Relaxed surfaces of TaAsSb (C2/m)

Miller indices refer to the conventional cell with roughly a = 9.6 Å, b = 3.5 Å, c = 8.3 Å, beta = 120.0°. A slab's termination, or an adsorbate's site, needn't be the most stable one. Unless it was free, the lattice is the bulk crystal's, which may come from another functional.

A (20-1) slab (6 As, 6 Sb and 6 Ta atoms), relaxed in r2SCAN:
18
Lattice="3.5356 0 0 1.7678 7.1539 0 0 0 27.5381" pbc="T T F"
Sb 1.768 4.448 7.393
As 3.536 1.239 7.599
Ta 3.535 6.598 8.469
Ta 1.768 2.04 9.535
Sb 3.536 4.21 9.887
As 3.536 0.177 10.428
As 1.768 1.932 12.352
Sb 3.536 5.039 12.571
Ta 3.536 0.036 13.213
Ta 3.535 2.719 14.325
Sb 1.768 4.87 14.967
As 1.768 0.824 15.187
As 3.535 2.579 17.11
Sb 1.768 5.7 17.651
Ta 1.767 0.716 18.003
Ta 1.768 3.312 19.069
As 3.536 1.516 19.939
Sb 3.536 5.462 20.145

A (10-1) slab (8 As, 8 Sb and 8 Ta atoms), relaxed in r2SCAN:
24
Lattice="3.5356 0 0 0 9.2465 0 0 0 29.251" pbc="T T F"
Sb 0 6.639 7.608
As 0 3.032 7.654
Ta 1.768 4.712 8.904
Ta 1.768 1.926 9.299
Sb 0 8.763 9.53
As 0 3.583 10.589
As 1.768 6.104 11.266
Sb 1.768 0.667 11.812
Ta 0 7.816 12.464
Ta 0 4.94 13.009
Sb 1.768 2.765 13.567
As 1.768 6.695 14.236
As 0 9.198 15.015
Sb 0 3.882 15.684
Ta 1.768 1.707 16.242
Ta 1.768 8.077 16.787
Sb 0 5.98 17.439
As 0 0.543 17.985
As 1.768 3.064 18.662
Sb 1.768 7.13 19.721
Ta 0 4.721 19.952
Ta 0 1.935 20.347
Sb 1.768 0.008 21.643
As 1.768 3.615 21.597

A (20-3) slab (10 As, 10 Sb and 10 Ta atoms), relaxed in r2SCAN:
30
Lattice="3.5356 0 0 -1.7678 12.9902 0 0 0 29.415" pbc="T T F"
As 0 3.915 8.097
Sb 0 8.121 8.424
Ta 1.768 5.793 8.967
Sb 1.768 11.231 9.637
Ta 1.768 3.136 9.983
As 0 5.04 10.838
Sb 0 0.866 10.875
As 1.768 7.679 10.851
Ta 0 9.631 11.367
Sb 1.768 2.565 12.751
Ta 0 7.044 12.77
As 1.768 9.127 13.401
As 0 11.706 13.363
Sb 1.768 5.088 13.851
Ta 0 0.725 13.984
Ta 1.768 11.16 15.431
Sb 0 6.797 15.564
As 0 2.758 16.014
As 1.768 0.179 16.052
Ta 1.768 4.841 16.645
Sb 0 9.32 16.664
Ta 1.768 2.254 18.048
Sb 1.768 11.019 18.54
As 0 4.206 18.564
As 1.768 6.845 18.577
Ta 0 8.749 19.432
Sb 0 0.653 19.778
Ta 0 6.092 20.448
Sb 1.768 3.764 20.991
As 1.768 7.969 21.318
